Relaxed point defects in SiSnCu4Te6 (P1)

Each is one defect in a periodic cell, named by the atoms that it adds and removes. Nearby atoms may have rearranged, and its site needn't be the most stable one. Unless it was free, the lattice is the bulk crystal's, which may come from another functional.

One Te vacancy (Cu16Si4Sn4Te23, charge -2), relaxed in r2SCAN+rVV10:
47
Lattice="2.4701 -8.4343 6.9447 8.5437 2.104 -6.9535 9.7757 4.2648 6.9202" pbc="T T T"
Sn 8.96 0.434 -3.45
Te 10.317 -1.807 -2.61
Te 6.251 0.489 -2.587
Te 10.342 2.654 -2.61
Si 13.639 0.584 -0.155
Cu 9.988 -1.554 -0.084
Cu 10.028 2.544 -0.059
Si 6.387 0.525 0.063
Te 11.272 -3.677 0.712
Te 14.878 2.69 0.686
Te 3.944 0.527 0.797
Te 11.277 0.477 0.834
Te 7.625 -1.575 0.92
Cu 11.771 -3.915 3.132
Cu 7.537 -6.119 3.189
Cu 7.418 2.548 3.169
Cu 4.052 -3.686 3.298
Cu 4.151 0.579 3.346
Cu 14.986 2.62 3.266
Cu 11.236 0.528 3.408
Sn 14.606 -1.219 3.465
Te 16.128 -3.572 4.185
Sn 8.218 -2.186 4.247
Te 5.232 -1.573 4.238
Te 8.787 0.65 4.183
Te 5.347 -5.643 4.281
Te 16.436 0.798 4.285
Te 12.689 2.401 4.285
Te 11.592 -1.803 4.429
Cu 16.193 -3.607 6.737
Cu 8.836 -3.469 6.717
Cu 8.742 0.513 6.731
Cu 5.175 -5.836 6.83
Cu 16.175 0.674 6.812
Cu 12.559 2.659 6.824
Si 12.33 -1.561 6.885
Si 19.819 -1.537 6.884
Te 10.013 -5.664 7.529
Te 6.431 -3.639 7.463
Te 10.076 2.611 7.549
Te 13.741 -3.703 7.553
Te 13.729 0.498 7.623
Te 17.388 -1.473 7.66
Te 9.958 -1.494 7.838
Sn 13.85 -3.733 10.42
Cu 10.235 -1.592 10.373
Te 11.112 -3.803 11.214

One Te vacancy (Cu16Si4Sn4Te23, charge -3, atomic moments summing to 0.6 μB), relaxed in r2SCAN+rVV10:
47
Lattice="2.4701 -8.4343 6.9447 8.5437 2.104 -6.9535 9.7757 4.2648 6.9202" pbc="T T T"
Sn 8.961 0.433 -3.458
Te 6.235 0.539 -2.655
Te 10.309 -1.802 -2.59
Te 10.322 2.673 -2.633
Cu 9.966 -1.538 -0.058
Si 13.614 0.596 -0.135
Cu 10 2.616 -0.075
Si 6.395 0.526 0.006
Te 11.271 -3.714 0.59
Te 14.88 2.693 0.689
Te 3.96 0.533 0.792
Te 11.233 0.535 0.808
Te 7.596 -1.524 0.923
Cu 11.767 -3.966 2.996
Cu 7.577 -6.013 3.147
Cu 7.437 2.477 3.17
Cu 4.039 -3.624 3.342
Cu 14.989 2.638 3.267
Cu 4.146 0.521 3.358
Cu 11.201 0.551 3.385
Sn 14.568 -1.241 3.689
Te 16.146 -3.623 4.194
Te 8.769 0.567 4.213
Te 16.461 0.808 4.242
Te 5.388 -5.589 4.27
Te 11.445 -1.858 4.265
Te 5.302 -1.586 4.274
Te 12.691 2.385 4.289
Sn 8.415 -2.368 4.392
Cu 5.222 -5.816 6.818
Cu 16.194 -3.607 6.75
Cu 8.735 -3.461 6.844
Si 19.813 -1.569 6.83
Si 12.323 -1.542 6.785
Cu 8.757 0.505 6.759
Cu 16.163 0.733 6.772
Cu 12.596 2.65 6.833
Te 9.981 -5.661 7.539
Te 10.093 2.6 7.54
Te 13.738 -3.661 7.56
Te 17.384 -1.439 7.607
Te 6.327 -3.613 7.676
Te 13.742 0.496 7.65
Te 10 -1.498 7.864
Sn 13.889 -3.714 10.425
Cu 10.282 -1.62 10.392
Te 11.133 -3.861 11.168

One Cu vacancy (Cu15Si4Sn4Te24, charge -1), relaxed in r2SCAN+rVV10:
47
Lattice="2.4701 -8.4343 6.9447 8.5437 2.104 -6.9535 9.7757 4.2648 6.9202" pbc="T T T"
Cu 12.427 2.681 -3.561
Sn 8.932 0.534 -3.438
Te 10.016 2.925 -2.727
Te 10.192 -1.78 -2.606
Te 6.202 0.47 -2.609
Cu 10.011 2.54 -0.197
Cu 10.092 -1.645 -0.062
Cu 13.728 4.755 -0.1
Si 6.324 0.534 0.017
Si 13.641 0.57 -0.019
Te 7.61 -1.648 0.68
Te 7.593 2.622 0.734
Te 14.934 2.639 0.737
Te 11.289 -3.765 0.751
Te 3.9 0.511 0.81
Te 11.24 0.503 0.806
Cu 7.587 2.542 3.294
Cu 14.914 2.593 3.312
Cu 7.808 -5.758 3.369
Cu 3.963 -3.759 3.361
Cu 11.348 0.477 3.375
Sn 14.999 -1.54 3.475
Sn 7.693 -1.682 3.571
Te 9.243 -3.852 4.215
Te 5.425 -5.619 4.267
Te 16.292 -3.833 4.298
Te 12.316 -1.673 4.337
Te 4.921 -1.555 4.321
Te 8.967 0.66 4.26
Te 16.33 0.718 4.259
Te 12.606 2.47 4.31
Cu 8.883 -3.699 6.738
Cu 5.141 -5.86 6.8
Cu 8.799 0.465 6.801
Cu 16.148 0.466 6.8
Cu 12.519 2.655 6.849
Si 12.463 -1.496 6.919
Si 19.808 -1.499 6.859
Te 6.425 -3.71 7.549
Te 13.722 -3.717 7.56
Te 10.04 2.622 7.555
Te 10.045 -1.589 7.725
Te 17.408 -1.584 7.721
Te 13.743 0.557 7.705
Cu 10.142 -1.554 10.274
Sn 13.847 -3.637 10.418
Te 11.103 -3.721 11.194

One Si vacancy (Cu16Si3Sn4Te24, charge -4), loosely relaxed in r2SCAN+rVV10:
47
Lattice="2.4701 -8.4343 6.9447 8.5437 2.104 -6.9535 9.7757 4.2648 6.9202" pbc="T T T"
Sn 8.702 0.52 -3.475
Te 10.189 2.726 -2.687
Te 10.149 -1.71 -2.622
Te 6.187 0.44 -2.428
Cu 9.958 2.674 -0.112
Cu 13.777 4.76 -0.134
Si 10.045 -5.728 0.018
Cu 9.946 -1.625 -0.048
Si 13.649 0.507 -0.025
Te 7.475 -1.462 0.598
Te 4.066 0.468 0.675
Te 11.195 0.537 0.731
Te 14.93 2.613 0.736
Te 11.315 -3.649 0.762
Te 7.612 2.6 0.798
Cu 3.958 0.501 3.194
Cu 3.927 -3.752 3.326
Cu 11.294 -3.777 3.336
Sn 7.727 -1.712 3.307
Cu 11.295 0.522 3.283
Cu 7.618 2.569 3.31
Cu 14.961 2.685 3.308
Cu 7.74 -5.929 3.372
Sn 15.068 -1.602 3.455
Te 5.342 -5.643 4.266
Te 16.298 -3.928 4.281
Te 5.011 -1.589 4.3
Te 12.328 -1.589 4.319
Te 8.941 0.596 4.26
Te 16.286 0.724 4.277
Te 12.612 2.453 4.259
Te 8.986 -3.924 4.37
Cu 5.186 -5.968 6.835
Cu 8.792 0.484 6.803
Cu 12.506 2.748 6.826
Cu 9.005 -3.712 6.934
Si 12.488 -1.48 6.949
Cu 16.224 0.555 6.855
Te 6.48 -3.777 7.546
Te 10.048 2.641 7.514
Te 13.796 -3.688 7.552
Te 17.403 -1.563 7.727
Te 13.745 0.613 7.661
Te 10.071 -1.522 7.762
Cu 10.124 -1.547 10.327
Sn 13.803 -3.667 10.427
Te 11.07 -3.713 11.283

One Sn vacancy (Cu16Si4Sn3Te24, charge -4), relaxed in r2SCAN+rVV10:
47
Lattice="2.4701 -8.4343 6.9447 8.5437 2.104 -6.9535 9.7757 4.2648 6.9202" pbc="T T T"
Sn 8.949 0.504 -3.464
Te 6.208 0.531 -2.672
Te 10.205 2.825 -2.711
Te 10.249 -1.788 -2.613
Si 13.625 0.548 -0.169
Cu 10.031 2.556 -0.164
Cu 13.789 4.753 -0.151
Cu 9.977 -1.604 -0.068
Si 6.406 0.45 -0.032
Te 7.583 2.638 0.669
Te 14.923 2.6 0.716
Te 11.284 -3.713 0.754
Te 3.97 0.48 0.822
Te 11.257 0.495 0.807
Te 7.583 -1.558 0.894
Cu 7.714 2.459 3.256
Cu 14.96 2.62 3.278
Cu 7.823 -5.685 3.393
Cu 11.061 -3.813 3.388
Cu 4.057 -3.676 3.437
Cu 4.053 0.395 3.415
Cu 11.22 0.6 3.392
Sn 14.977 -1.611 3.528
Te 8.687 -3.463 4.149
Te 16.379 -3.906 4.246
Te 8.84 0.418 4.176
Te 5.426 -5.66 4.285
Te 5.362 -1.623 4.281
Te 12.204 -1.6 4.309
Te 16.311 0.718 4.283
Te 12.662 2.464 4.306
Cu 8.853 -3.71 6.662
Cu 8.787 0.419 6.695
Cu 5.182 -5.898 6.843
Cu 16.205 0.607 6.846
Si 12.44 -1.516 6.923
Si 19.788 -1.521 6.905
Cu 12.516 2.651 6.854
Te 10.019 2.557 7.526
Te 6.412 -3.709 7.599
Te 13.768 -3.7 7.56
Te 10.025 -1.62 7.736
Te 17.39 -1.545 7.731
Te 13.752 0.54 7.719
Cu 10.145 -1.554 10.29
Sn 13.8 -3.665 10.48
Te 11.025 -3.741 11.263

One interstitial Te atom (Cu16Si4Sn4Te25, charge -2), loosely relaxed in r2SCAN+rVV10:
49
Lattice="2.4701 -8.4343 6.9447 8.5437 2.104 -6.9535 9.7757 4.2648 6.9202" pbc="T T T"
Sn 8.945 0.424 -3.366
Te 10.579 -1.713 -2.62
Te 6.213 0.787 -2.582
Te 10.112 2.76 -2.634
Te 13.918 4.048 -2.532
Si 13.764 0.38 -0.164
Cu 10.126 -1.599 -0.085
Cu 10.045 2.518 -0.092
Si 6.359 0.517 0.01
Cu 13.812 4.542 -0.002
Te 7.638 -1.701 0.62
Te 11.216 -3.798 0.746
Te 15.1 2.463 0.727
Te 3.92 0.458 0.772
Te 11.364 0.476 0.791
Te 7.638 2.565 0.817
Sn 14.376 0.222 2.93
Cu 4.241 -3.872 3.127
Cu 11.109 -3.896 3.292
Cu 3.82 0.359 3.278
Cu 7.647 2.286 3.348
Cu 11.709 0.411 3.391
Cu 15.007 2.894 3.366
Cu 7.638 -5.545 3.46
Sn 7.809 -1.291 3.46
Te 5.053 -1.68 4.197
Te 5.301 -5.788 4.325
Te 12.46 -1.922 4.329
Te 12.644 2.657 4.281
Te 8.9 -3.659 4.415
Te 9.375 0.755 4.375
Te 16.021 -1.607 4.525
Te 16.809 1.492 4.49
Cu 16.119 0.121 6.565
Cu 5.081 -5.947 6.841
Si 12.499 -1.686 6.844
Cu 12.545 2.597 6.83
Si 19.672 -1.591 6.934
Cu 8.988 0.413 6.875
Cu 8.879 -3.742 6.977
Te 13.772 0.447 7.53
Te 6.388 -3.852 7.585
Te 13.798 -3.798 7.634
Te 10.095 2.614 7.639
Te 10.154 -1.661 7.829
Te 17.351 -1.712 7.924
Cu 10.425 -1.415 10.325
Sn 13.404 -3.634 10.496
Te 10.504 -3.748 11.303

One interstitial Si atom (Cu16Si5Sn4Te24, charge +2), relaxed in r2SCAN+rVV10:
49
Lattice="2.4701 -8.4343 6.9447 8.5437 2.104 -6.9535 9.7757 4.2648 6.9202" pbc="T T T"
Sn 8.892 0.524 -3.483
Te 10.193 2.81 -2.678
Te 10.22 -1.764 -2.582
Te 6.187 0.545 -2.529
Cu 10.007 2.585 -0.157
Cu 10.076 -1.589 -0.056
Si 10.011 -5.712 -0.044
Si 13.603 0.516 -0.04
Cu 6.372 -3.746 0.082
Si 6.33 0.589 0.071
Te 11.304 -3.673 0.739
Te 7.624 -1.588 0.688
Te 14.865 2.653 0.66
Te 3.916 0.516 0.819
Te 11.216 0.535 0.785
Te 7.639 2.642 0.795
Si 17.3 2.374 2.383
Cu 7.696 -5.803 3.35
Cu 3.943 -3.767 3.318
Cu 11.298 -3.736 3.296
Cu 11.32 0.56 3.324
Cu 7.651 2.565 3.349
Cu 15.048 2.593 3.278
Sn 14.978 -1.677 3.436
Cu 3.999 0.53 3.352
Sn 7.687 -1.595 3.542
Te 12.675 2.49 4.213
Te 5.351 -5.627 4.274
Te 9.005 -3.884 4.306
Te 16.351 -3.893 4.296
Te 4.95 -1.608 4.313
Te 12.28 -1.57 4.297
Te 16.255 0.597 4.409
Te 9.003 0.684 4.35
Cu 12.582 2.725 6.726
Cu 5.151 -5.899 6.798
Cu 8.81 -3.806 6.817
Cu 16.178 -3.604 6.803
Si 12.553 -1.489 6.9
Cu 8.857 0.471 6.921
Te 10.131 2.745 7.472
Te 6.381 -3.749 7.557
Te 13.735 -3.71 7.55
Te 10.09 -1.717 7.657
Te 17.394 -1.571 7.733
Te 13.708 0.628 7.683
Cu 10.084 -1.511 10.262
Sn 13.84 -3.634 10.402
Te 11.104 -3.675 11.216

One interstitial Si atom (Cu16Si5Sn4Te24, charge +1, atomic moments summing to 0.7 μB), relaxed in r2SCAN+rVV10:
49
Lattice="2.4701 -8.4343 6.9447 8.5437 2.104 -6.9535 9.7757 4.2648 6.9202" pbc="T T T"
Sn 8.867 0.491 -3.553
Te 10.169 2.769 -2.653
Te 10.233 -1.775 -2.522
Te 6.173 0.543 -2.435
Cu 10 2.575 -0.137
Cu 10.068 -1.602 0.003
Si 13.609 0.517 -0.027
Si 6.293 0.605 0.117
Te 7.599 -1.591 0.69
Te 14.883 2.655 0.666
Te 11.303 -3.696 0.759
Te 11.219 0.533 0.803
Te 7.633 2.65 0.818
Te 3.889 0.521 0.872
Si 17.338 2.493 2.405
Cu 7.703 -5.833 3.35
Cu 3.933 -3.787 3.311
Cu 11.285 -3.787 3.31
Cu 11.316 0.543 3.345
Cu 15.088 2.613 3.275
Cu 3.974 0.513 3.396
Cu 7.657 2.594 3.368
Sn 14.972 -1.704 3.461
Sn 7.675 -1.601 3.541
Te 12.705 2.48 4.166
Te 5.357 -5.638 4.269
Te 8.983 -3.896 4.308
Te 16.361 -3.924 4.31
Te 4.94 -1.63 4.327
Te 12.259 -1.601 4.301
Te 8.989 0.684 4.347
Te 16.262 0.58 4.366
Cu 12.656 2.737 6.672
Cu 5.145 -5.903 6.794
Cu 8.819 -3.795 6.824
Cu 16.182 -3.605 6.81
Si 19.796 -1.451 6.825
Si 12.539 -1.496 6.886
Cu 8.875 0.527 6.929
Cu 16.149 0.502 6.95
Te 10.181 2.8 7.3
Te 13.734 -3.713 7.549
Te 6.38 -3.75 7.566
Te 10.085 -1.683 7.631
Te 17.409 -1.573 7.728
Te 13.71 0.62 7.675
Cu 10.09 -1.439 10.218
Sn 13.83 -3.641 10.405
Te 11.078 -3.625 11.177

One interstitial Sn atom (Cu16Si4Sn5Te24, charge +2), relaxed in r2SCAN+rVV10:
49
Lattice="2.4701 -8.4343 6.9447 8.5437 2.104 -6.9535 9.7757 4.2648 6.9202" pbc="T T T"
Sn 8.972 0.658 -3.378
Te 10.273 2.925 -2.652
Te 10.228 -1.753 -2.563
Te 6.191 0.545 -2.503
Cu 10.018 2.609 -0.15
Si 13.587 0.503 -0.072
Si 10.015 -5.704 -0.016
Cu 10.054 -1.594 -0.04
Si 6.332 0.59 0.084
Te 14.817 2.628 0.619
Te 7.601 -1.612 0.669
Te 11.302 -3.661 0.754
Te 3.917 0.528 0.819
Te 11.205 0.538 0.759
Te 7.639 2.659 0.764
Sn 17.352 2.491 2.393
Cu 3.944 -3.787 3.322
Cu 11.291 -3.709 3.305
Cu 4.044 0.534 3.338
Cu 11.339 0.557 3.283
Cu 7.634 2.567 3.299
Cu 14.904 2.563 3.326
Cu 7.688 -5.822 3.364
Sn 14.973 -1.693 3.424
Sn 7.676 -1.616 3.512
Te 9.002 0.677 4.24
Te 5.351 -5.631 4.291
Te 8.995 -3.891 4.289
Te 16.368 -3.888 4.298
Te 4.946 -1.622 4.283
Te 12.285 -1.551 4.293
Te 12.602 2.488 4.272
Te 16.231 0.552 4.421
Cu 8.841 0.451 6.735
Cu 5.143 -5.891 6.811
Cu 8.795 -3.803 6.791
Cu 16.18 -3.604 6.801
Cu 12.586 2.711 6.787
Si 12.548 -1.496 6.895
Cu 16.143 0.478 6.994
Te 6.378 -3.744 7.549
Te 10.141 2.781 7.508
Te 13.751 -3.697 7.572
Te 10.11 -1.75 7.64
Te 13.712 0.604 7.699
Te 17.398 -1.589 7.754
Cu 10.156 -1.624 10.322
Sn 13.835 -3.624 10.418
Te 11.125 -3.736 11.256

One interstitial Sn atom (Cu16Si4Sn5Te24, charge +1, atomic moments summing to 0.7 μB), relaxed in r2SCAN+rVV10:
49
Lattice="2.4701 -8.4343 6.9447 8.5437 2.104 -6.9535 9.7757 4.2648 6.9202" pbc="T T T"
Sn 8.957 0.843 -3.492
Te 10.171 -1.672 -2.563
Te 10.334 3.022 -2.533
Te 6.174 0.496 -2.414
Si 13.573 0.484 -0.064
Cu 10.013 2.588 -0.06
Cu 10.032 -1.643 -0.025
Si 6.288 0.565 0.123
Te 14.822 2.597 0.612
Te 7.573 -1.644 0.669
Te 11.291 -3.712 0.755
Te 11.189 0.489 0.774
Te 7.616 2.635 0.784
Te 3.884 0.506 0.878
Sn 17.431 2.646 2.398
Cu 3.895 -3.786 3.322
Cu 11.31 -3.695 3.318
Cu 11.304 0.596 3.297
Cu 14.951 2.55 3.284
Cu 7.668 2.589 3.314
Cu 7.713 -5.872 3.387
Sn 14.982 -1.692 3.448
Cu 4.062 0.552 3.393
Sn 7.66 -1.668 3.498
Te 8.962 0.639 4.227
Te 12.644 2.507 4.209
Te 5.367 -5.59 4.297
Te 9.013 -3.92 4.301
Te 16.41 -3.872 4.323
Te 4.928 -1.632 4.291
Te 12.276 -1.508 4.292
Te 16.246 0.564 4.384
Cu 8.81 0.417 6.722
Cu 12.675 2.692 6.723
Cu 5.136 -5.916 6.81
Cu 8.786 -3.814 6.806
Cu 16.171 -3.624 6.828
Si 12.519 -1.508 6.894
Si 19.802 -1.501 6.855
Cu 16.142 0.434 6.956
Te 10.174 2.717 7.233
Te 6.362 -3.762 7.569
Te 13.743 -3.693 7.611
Te 10.081 -1.737 7.641
Te 13.715 0.575 7.698
Te 17.418 -1.616 7.767
Cu 10.146 -1.557 10.296
Sn 13.858 -3.582 10.45
Te 11.116 -3.677 11.208

Te in place of one Cu atom (Cu15Si4Sn4Te25, charge +1), loosely relaxed in r2SCAN+rVV10:
48
Lattice="2.4701 -8.4343 6.9447 8.5437 2.104 -6.9535 9.7757 4.2648 6.9202" pbc="T T T"
Sn 8.865 0.564 -3.537
Te 10.101 -1.737 -2.707
Te 6.162 0.477 -2.638
Te 10.34 2.677 -2.471
Cu 10.015 -1.358 -0.201
Te 11.301 -3.616 -0.064
Si 6.337 0.573 -0.038
Si 13.71 0.601 0.028
Cu 10.083 2.619 0.096
Te 7.622 -1.612 0.604
Te 7.616 2.629 0.741
Te 3.943 0.508 0.829
Te 14.976 2.681 0.754
Te 11.301 0.53 0.884
Te 11.021 -4.316 2.689
Cu 7.712 -5.8 3.338
Cu 7.568 2.492 3.265
Cu 14.938 2.584 3.301
Cu 3.932 -3.758 3.427
Cu 4.075 0.49 3.37
Sn 7.701 -1.556 3.468
Cu 11.412 0.442 3.454
Sn 14.957 -1.599 3.579
Te 5.363 -5.685 4.208
Te 16.322 -3.872 4.343
Te 9.019 0.697 4.256
Te 16.27 0.697 4.297
Te 12.645 2.459 4.326
Te 5.012 -1.642 4.379
Te 12.311 -1.657 4.527
Te 8.808 -3.874 4.553
Cu 5.323 -5.881 6.741
Si 19.755 -1.522 6.752
Cu 8.814 0.518 6.78
Cu 16.131 0.499 6.825
Cu 12.544 2.676 6.849
Cu 16.228 -3.647 6.874
Cu 8.892 -3.622 7.115
Si 12.519 -1.403 7.059
Te 10.07 2.667 7.484
Te 13.78 -3.633 7.637
Te 6.393 -3.714 7.656
Te 17.396 -1.533 7.728
Te 10.068 -1.476 7.767
Te 13.78 0.653 7.801
Cu 10.053 -1.574 10.295
Sn 13.773 -3.708 10.463
Te 11.002 -3.772 11.098

Cu in place of one Te atom (Cu17Si4Sn4Te23, charge +1), relaxed in r2SCAN+rVV10:
48
Lattice="2.4701 -8.4343 6.9447 8.5437 2.104 -6.9535 9.7757 4.2648 6.9202" pbc="T T T"
Sn 8.86 0.498 -3.376
Te 10.232 2.789 -2.755
Te 10.233 -1.776 -2.644
Te 6.155 0.458 -2.517
Cu 9.98 2.522 -0.206
Cu 13.696 4.711 -0.164
Cu 10.182 -1.537 -0.12
Si 13.706 0.622 -0.02
Si 6.112 0.418 0.184
Te 7.725 -1.62 0.598
Te 7.568 2.54 0.72
Te 14.983 2.681 0.729
Te 11.213 -3.698 0.837
Te 11.309 0.563 0.794
Cu 4.402 -0.67 1.228
Cu 7.734 -5.864 3.332
Cu 4.005 -3.798 3.339
Cu 7.662 2.574 3.266
Cu 15.024 2.596 3.293
Cu 11.262 -3.743 3.407
Sn 7.788 -1.592 3.43
Cu 4.041 0.491 3.412
Cu 11.388 0.582 3.355
Sn 15.015 -1.585 3.491
Te 16.352 -3.89 4.223
Te 5.054 -1.626 4.239
Te 5.377 -5.714 4.259
Te 8.951 -3.902 4.345
Te 12.303 -1.571 4.325
Te 9.028 0.709 4.28
Te 16.345 0.684 4.272
Te 12.717 2.52 4.299
Cu 4.823 -5.392 6.644
Cu 8.851 0.458 6.812
Cu 16.25 0.49 6.816
Cu 12.402 2.475 6.782
Cu 8.915 -3.75 6.88
Si 12.455 -1.487 6.934
Si 19.774 -1.513 6.906
Te 13.686 -3.712 7.525
Te 6.44 -3.689 7.577
Te 10.035 2.645 7.617
Te 10.054 -1.6 7.738
Te 17.364 -1.637 7.713
Te 13.845 0.624 7.712
Cu 10.147 -1.544 10.278
Sn 13.779 -3.695 10.401
Te 11.079 -3.695 11.247

Cu in place of one Te atom (Cu17Si4Sn4Te23, charge -1), relaxed in r2SCAN+rVV10:
48
Lattice="2.4701 -8.4343 6.9447 8.5437 2.104 -6.9535 9.7757 4.2648 6.9202" pbc="T T T"
Sn 8.842 0.524 -3.433
Te 10.228 2.786 -2.724
Te 10.21 -1.75 -2.641
Te 6.19 0.458 -2.528
Cu 10 2.524 -0.187
Cu 13.7 4.721 -0.173
Cu 10.159 -1.547 -0.105
Cu 2.733 -1.501 -0.04
Si 13.72 0.549 -0.049
Si 6.069 0.456 0.214
Te 7.709 -1.647 0.608
Cu 3.865 0.577 0.707
Te 7.608 2.565 0.743
Te 14.969 2.672 0.72
Te 11.257 -3.691 0.765
Te 11.311 0.544 0.804
Cu 3.97 0.579 3.134
Cu 7.689 -5.883 3.341
Cu 11.268 -3.75 3.337
Cu 7.636 2.572 3.292
Cu 14.984 2.624 3.279
Cu 4.003 -3.772 3.36
Sn 7.734 -1.628 3.424
Sn 15.039 -1.584 3.42
Cu 11.39 0.594 3.37
Te 16.306 -3.907 4.212
Te 4.993 -1.538 4.222
Te 8.969 -3.92 4.331
Te 12.318 -1.577 4.313
Te 9.007 0.675 4.267
Te 16.323 0.702 4.257
Te 5.359 -5.684 4.356
Te 12.701 2.544 4.357
Cu 8.83 0.497 6.811
Cu 16.194 0.496 6.819
Cu 5.091 -5.997 6.879
Cu 8.917 -3.742 6.881
Si 12.466 -1.462 6.93
Si 19.768 -1.497 6.922
Te 6.412 -3.861 7.512
Te 13.7 -3.693 7.53
Te 10.054 2.66 7.564
Te 10.045 -1.575 7.723
Te 17.348 -1.613 7.707
Te 13.774 0.643 7.701
Cu 10.144 -1.544 10.278
Sn 13.809 -3.659 10.405
Te 11.085 -3.7 11.25

Cu in place of one Te atom (Cu17Si4Sn4Te23, charge -3), relaxed in r2SCAN+rVV10:
48
Lattice="2.4701 -8.4343 6.9447 8.5437 2.104 -6.9535 9.7757 4.2648 6.9202" pbc="T T T"
Sn 8.907 0.409 -3.517
Te 10.123 2.82 -2.832
Te 10.299 -1.862 -2.68
Te 6.167 0.624 -2.653
Cu 9.873 2.624 -0.287
Si 13.57 0.672 -0.177
Cu 9.971 -1.579 -0.145
Si 6.351 0.405 0
Te 11.301 -3.707 0.601
Te 3.894 0.493 0.745
Te 11.176 0.566 0.71
Te 7.483 2.641 0.718
Te 14.871 2.709 0.72
Te 7.611 -1.647 0.902
Cu 10.748 -3.957 3.15
Cu 8.573 -5.35 3.266
Cu 3.989 0.495 3.294
Cu 11.201 0.664 3.289
Cu 14.795 2.765 3.306
Cu 4.128 -3.684 3.424
Cu 7.521 2.357 3.368
Sn 14.904 -1.472 3.558
Sn 8.285 -2.882 4.164
Te 12.087 -1.603 4.217
Te 8.848 0.377 4.151
Te 12.423 2.727 4.174
Te 6.025 -5.269 4.27
Te 16.206 -3.829 4.286
Te 5.235 -1.477 4.261
Te 16.202 0.892 4.288
Cu 10.032 -4.927 5.194
Cu 5.246 -5.816 6.697
Cu 8.714 0.52 6.685
Cu 12.506 2.638 6.727
Cu 8.759 -3.562 6.808
Si 12.387 -1.52 6.835
Si 19.735 -1.525 6.751
Cu 16.137 0.586 6.824
Cu 16.148 -3.583 6.854
Te 13.638 -3.675 7.523
Te 10.013 2.613 7.465
Te 6.31 -3.603 7.627
Te 9.955 -1.512 7.716
Te 13.679 0.535 7.665
Te 17.419 -1.471 7.778
Cu 10.012 -1.571 10.317
Sn 13.747 -3.117 10.509
Te 10.877 -3.824 11.196

Cu in place of one Te atom (Cu17Si4Sn4Te23, charge -4, atomic moments summing to 0.6 μB), loosely relaxed in r2SCAN+rVV10:
48
Lattice="2.4701 -8.4343 6.9447 8.5437 2.104 -6.9535 9.7757 4.2648 6.9202" pbc="T T T"
Sn 8.906 0.393 -3.475
Te 10.11 2.841 -2.829
Te 10.335 -1.881 -2.655
Te 6.123 0.654 -2.712
Cu 9.88 2.648 -0.278
Si 13.571 0.672 -0.182
Cu 9.983 -1.589 -0.12
Si 6.333 0.403 -0.056
Te 11.317 -3.734 0.578
Te 3.882 0.502 0.725
Te 11.183 0.576 0.721
Te 7.47 2.622 0.708
Te 14.882 2.7 0.703
Te 7.602 -1.597 0.913
Cu 10.72 -3.936 3.127
Cu 8.558 -5.326 3.244
Cu 3.968 0.498 3.273
Cu 11.216 0.674 3.307
Cu 14.8 2.76 3.28
Cu 4.134 -3.639 3.399
Cu 7.491 2.274 3.357
Sn 14.885 -1.442 3.57
Te 6.015 -5.246 4.222
Sn 8.293 -2.876 4.233
Te 12.058 -1.628 4.223
Te 5.252 -1.453 4.248
Te 8.872 0.328 4.176
Te 12.434 2.752 4.168
Te 16.165 -3.833 4.272
Te 16.227 0.919 4.277
Cu 10.04 -4.913 5.181
Cu 5.258 -5.803 6.66
Si 19.737 -1.552 6.74
Cu 8.75 0.483 6.708
Cu 12.492 2.641 6.726
Cu 8.763 -3.557 6.804
Cu 16.146 -3.591 6.842
Si 12.38 -1.524 6.844
Cu 16.168 0.62 6.816
Te 10.003 2.601 7.492
Te 13.646 -3.657 7.572
Te 6.317 -3.594 7.641
Te 13.689 0.538 7.639
Te 17.421 -1.477 7.746
Te 9.989 -1.536 7.784
Cu 10.053 -1.61 10.369
Sn 13.708 -3.092 10.565
Te 10.853 -3.907 11.198

Cu in place of one Si atom (Cu17Si3Sn4Te24, charge -3), relaxed in r2SCAN+rVV10:
48
Lattice="2.4701 -8.4343 6.9447 8.5437 2.104 -6.9535 9.7757 4.2648 6.9202" pbc="T T T"
Sn 8.773 0.519 -3.481
Te 10.178 -1.721 -2.618
Te 6.169 0.459 -2.583
Te 10.169 2.746 -2.641
Cu 10.032 -1.613 -0.056
Cu 9.986 2.628 -0.084
Cu 13.751 4.745 -0.115
Si 10.041 -5.748 0.018
Si 13.656 0.517 -0.041
Cu 6.372 0.585 -0.011
Te 7.566 -1.587 0.601
Te 14.93 2.605 0.709
Te 11.318 -3.677 0.761
Te 3.96 0.476 0.772
Te 11.225 0.524 0.757
Te 7.623 2.645 0.808
Cu 7.722 -5.857 3.336
Cu 3.945 -3.768 3.314
Cu 11.287 -3.775 3.33
Cu 3.947 0.511 3.29
Cu 11.314 0.538 3.306
Cu 7.608 2.59 3.336
Cu 14.957 2.628 3.272
Sn 7.709 -1.673 3.353
Sn 15.06 -1.602 3.454
Te 5.354 -5.641 4.283
Te 16.298 -3.916 4.302
Te 4.992 -1.602 4.292
Te 12.323 -1.592 4.311
Te 8.953 0.631 4.256
Te 16.305 0.717 4.257
Te 12.636 2.466 4.275
Te 8.981 -3.902 4.358
Cu 5.186 -5.926 6.842
Cu 8.795 0.463 6.793
Cu 16.191 0.501 6.815
Cu 12.511 2.702 6.83
Cu 8.962 -3.691 6.908
Si 12.482 -1.494 6.939
Te 6.46 -3.761 7.545
Te 10.047 2.62 7.519
Te 13.775 -3.696 7.568
Te 17.396 -1.579 7.703
Te 13.752 0.59 7.655
Te 10.072 -1.539 7.76
Cu 10.14 -1.538 10.319
Sn 13.817 -3.662 10.437
Te 11.09 -3.692 11.289
